Relaxed point defects in CuGe12Si16P3 (P1)

Each is one defect in a periodic cell, named by the atoms that it adds and removes. Nearby atoms may have rearranged, and its site needn't be the most stable one. Unless it was free, the lattice is the bulk crystal's, which may come from another functional.

One interstitial Cu atom (Cu3Ge24P6Si32, net moment 1 μB), relaxed in r2SCAN with the lattice free:
65
Lattice="3.3285 -9.8117 -0.0233 5.583 -1.2003 -10.1387 14.5018 -18.3779 10.1094" pbc="T T T"
Ge 7.733 -5.138 -7.178
Ge 11.043 -12.525 -6.715
Si 8.765 -11.81 -6.504
Si 8.833 -9.482 -6.122
Ge 6.572 -8.72 -5.871
Si 6.607 -6.322 -5.4
Si 4.382 -3.159 -4.729
Si 12.205 -12.153 -4.623
Si 15.495 -19.675 -4.142
Si 5.463 -9.913 -4.086
Ge 9.9 -9.123 -4.017
Ge 13.251 -16.546 -3.504
Si 11.032 -15.691 -3.361
Ge 11.008 -13.312 -2.869
Si 18.827 -22.339 -2.727
Si 8.743 -12.492 -2.702
Ge 16.685 -19.403 -2.063
Ge 6.677 -9.47 -2.054
Ge 8.983 -10.217 -2.04
Ge 6.644 -7.071 -1.559
Ge 16.643 -16.979 -1.541
Ge 14.334 -16.119 -1.35
Ge 4.319 -6.282 -1.352
Ge 14.41 -13.696 -0.913
Ge 4.339 -3.885 -0.899
P 1.996 -3.468 -0.819
P 12.156 -12.868 -0.745
P 15.463 -20.426 -0.279
Cu 13.416 -19.571 -0.053
P 5.492 -9.969 -0.128
Cu 3.249 -9.524 -0.001
Cu 0.689 -1.869 -0.043
P 13.279 -17.349 0.351
P 3.196 -7.387 0.404
Si 21.096 -26.328 0.512
Si 11.151 -16.447 0.471
Si 21.035 -24.035 0.9
Si 11.033 -14.087 0.913
Si 18.873 -23.09 1.14
Si 8.801 -13.256 1.159
Si 18.983 -20.753 1.531
Si 8.92 -10.93 1.526
Si 16.72 -20.102 1.647
Si 6.73 -10.129 1.731
Si 16.607 -17.759 2.149
Si 6.618 -7.815 2.183
Si 14.395 -16.885 2.299
Si 4.365 -7.041 2.341
Si 17.78 -24.379 2.791
Si 7.737 -14.546 2.813
Ge 12.206 -13.74 2.991
Ge 15.511 -21.15 3.46
Si 13.222 -20.409 3.598
Si 13.289 -18.084 4.009
Ge 11.048 -17.269 4.259
Si 11.05 -14.936 4.726
Ge 18.869 -23.894 4.874
Ge 8.828 -14.083 4.896
Si 8.841 -11.729 5.393
Si 16.666 -20.787 5.552
Ge 14.381 -17.733 6.106
Ge 17.721 -25.163 6.625
Si 15.458 -24.434 6.744
Ge 15.445 -22.101 7.198
Ge 13.465 -18.849 8.078
